Relaxed structures: I4/m Ta4N5(001) on Fm-3m NbN(100)

1 cell of Ta4N5(001) on 5 of NbN(100), with [010] along [01-3]; the film is strained by +1.7% and +1.7% in the plane and −0.7% along its normal. The learned potential PET-MAD placed the film on the substrate, for up to three pairs of terminations. DFT then relaxed up to 6 Å on each side of the interface, with the rest of the substrate held and the rest of the film rigid, and the same atoms of each slab alone.

The interface (60 N, 30 Nb and 24 Ta atoms), relaxed in r2SCAN+rVV10:
114
Lattice="3.1143 6.2286 0 -6.2286 3.1143 0 0 0 38.4" pbc="T T F"
N -6.221 3.116 7.221
N -3.106 3.116 7.221
N 0.008 3.116 7.221
N -3.106 6.23 7.221
N 0.008 6.23 7.221
Nb -1.551 1.558 7.497
Nb -4.666 4.672 7.497
Nb -1.551 4.672 7.497
Nb 1.563 4.672 7.497
Nb -1.551 7.786 7.497
Nb 0.001 0.001 9.419
Nb -3.113 3.116 9.419
Nb 0.001 3.116 9.419
Nb -3.114 6.23 9.419
Nb 0.001 6.23 9.419
N -1.556 1.559 9.607
N -4.67 4.673 9.607
N -1.556 4.673 9.607
N 1.558 4.673 9.607
N -1.556 7.788 9.607
N 0 0 11.773
Nb -1.557 1.557 11.773
N -3.114 3.114 11.773
N 0 3.114 11.773
Nb -4.671 4.671 11.773
Nb -1.557 4.671 11.773
Nb 1.557 4.671 11.773
N -3.114 6.229 11.773
N 0 6.229 11.773
Nb -1.557 7.786 11.773
Nb -0.14 0.108 13.861
Nb -3.178 2.936 13.891
Nb 0.178 3.154 13.913
N -1.602 4.7 13.915
Nb -3.367 6.242 13.888
Nb -0.095 6.472 13.877
N 1.455 4.865 14.047
N -1.811 7.811 14.027
N -1.498 1.691 14.056
N -4.672 4.543 14.06
N 0 0.05 16.128
N -3.088 3.119 16.067
N -0.024 3.113 16.127
N -0.102 6.227 16.061
N -3.145 6.332 16.125
Nb -1.64 4.67 16.226
Nb -1.53 7.869 16.206
Nb -1.612 1.5 16.308
Nb -4.601 4.688 16.327
Nb 1.481 4.768 16.33
Nb -3.185 3.285 18.301
Nb -0.16 3.344 18.301
Nb -3.128 6.042 18.31
Nb 2.932 6.245 18.345
Nb 0.089 6.255 18.307
N -1.61 7.803 18.398
N -1.603 1.734 18.451
N 1.581 4.564 18.474
N -4.888 4.724 18.46
N -1.55 4.793 18.459
N -3.197 3.065 20.524
N 0.01 3.171 20.541
N -3.224 6.259 20.536
N -0.035 6.39 20.526
Ta -1.765 7.853 20.532
N -0.045 0.063 20.616
Ta -1.478 1.571 20.562
Ta -4.658 4.689 20.556
Ta 1.471 4.783 20.575
N -1.7 1.595 22.639
N 1.514 4.624 22.647
N -4.738 4.823 22.645
N -1.525 7.85 22.626
Ta -0.212 3.205 22.692
Ta -3.149 3.301 22.672
N -1.611 4.723 22.679
Ta -0.075 6.147 22.669
Ta -3.011 6.24 22.692
Ta -1.487 1.593 24.721
Ta -4.754 4.588 24.718
Ta 1.527 4.856 24.717
Ta -1.736 7.862 24.72
N -0.056 0.052 24.759
N -3.161 3.075 24.808
N 0.04 3.171 24.814
N -3.261 6.278 24.811
N -0.06 6.376 24.809
N -1.724 1.618 26.901
Ta -0.197 3.185 26.901
Ta -3.152 3.305 26.898
N 1.489 4.615 26.9
N -1.611 4.723 26.882
N -4.714 4.844 26.901
Ta -0.075 6.142 26.9
Ta -3.027 6.265 26.9
N -1.495 7.833 26.901
N -0.055 0.051 28.977
Ta -1.483 1.532 29.025
N -3.142 3.133 29.018
N -0.018 3.196 29.019
Ta -4.805 4.593 29.025
Ta 1.58 4.85 29.026
N -3.204 6.254 29.018
N -0.079 6.317 29.02
Ta -1.742 7.915 29.027
Ta -0.114 3.078 30.979
Ta -3.242 3.234 30.979
Ta 0.026 6.21 30.978
Ta -3.103 6.363 30.977
N -1.726 1.666 31.217
N 1.452 4.604 31.216
N -4.663 4.834 31.214
N -1.492 7.779 31.211
N -1.611 4.724 31.267

The strained slab of I4/m Ta4N5(001) alone (30 N and 24 Ta atoms), relaxed in r2SCAN+rVV10:
54
Lattice="3.1143 6.2286 0 -6.2286 3.1143 0 0 0 24" pbc="T T F"
N -0.119 0.066 6.525
N -3.264 3.031 6.668
N 0.027 3.151 6.667
N -3.379 6.323 6.668
N -0.086 6.442 6.67
Ta -1.579 1.644 6.842
Ta -4.767 4.645 6.842
Ta 1.416 4.829 6.842
Ta -1.772 7.831 6.841
N -1.717 1.608 8.807
Ta -0.252 3.25 8.809
Ta -3.162 3.313 8.809
N -1.676 4.737 8.835
N 1.453 4.696 8.807
N -4.805 4.779 8.808
Ta -3.101 6.224 8.81
Ta -0.191 6.161 8.809
N -1.636 7.867 8.806
N -0.118 0.065 10.926
Ta -1.553 1.603 10.892
Ta -4.81 4.617 10.89
Ta 1.458 4.856 10.89
Ta -1.797 7.87 10.89
N -3.248 3.08 10.96
N -0.02 3.167 10.962
N -3.332 6.307 10.962
N -0.103 6.395 10.962
N -1.675 4.736 13.034
N -1.788 1.631 13.053
Ta -0.261 3.198 13.054
Ta -3.216 3.317 13.05
N 1.425 4.627 13.052
N -4.778 4.856 13.054
Ta -0.139 6.154 13.053
Ta -3.091 6.277 13.053
N -1.559 7.845 13.054
N -0.119 0.063 15.13
Ta -1.547 1.544 15.178
N -3.206 3.145 15.171
N -0.082 3.208 15.172
Ta -4.869 4.605 15.178
Ta 1.516 4.862 15.179
N -3.268 6.266 15.171
N -0.143 6.329 15.173
Ta -1.806 7.928 15.18
Ta -0.178 3.09 17.132
Ta -3.306 3.246 17.131
Ta -0.038 6.223 17.131
Ta -3.167 6.375 17.13
N -1.79 1.679 17.37
N 1.388 4.616 17.369
N -1.675 4.736 17.42
N -4.727 4.846 17.366
N -1.556 7.791 17.364
